Relaxed structures: PtIn2 with Ag on 3 of 7 Pt sites

The cell and atoms relaxed within their starting symmetry. The learned potential PET-MAD chose the sites of any additives.

The crystal (Ag3In14Pt4), relaxed in r2SCAN:
{"group": "R3", "cell": {"a": 12.109, "c": 11.235}, "sites": [["Ag", "9b", 0.0474, 0.2385, 0.8095], ["In", "3a", 0, 0, 0.3911], ["In", "3a", 0, 0, 0.8959], ["In", "9b", 0.0464, 0.2327, 0.5564], ["In", "9b", 0.0514, 0.238, 0.0624], ["In", "9b", 0.1379, 0.7141, 0.3901], ["In", "9b", 0.1435, 0.7104, 0.8953], ["Pt", "3a", 0, 0, 0.1422], ["Pt", "9b", 0.1428, 0.7141, 0.1431]]}
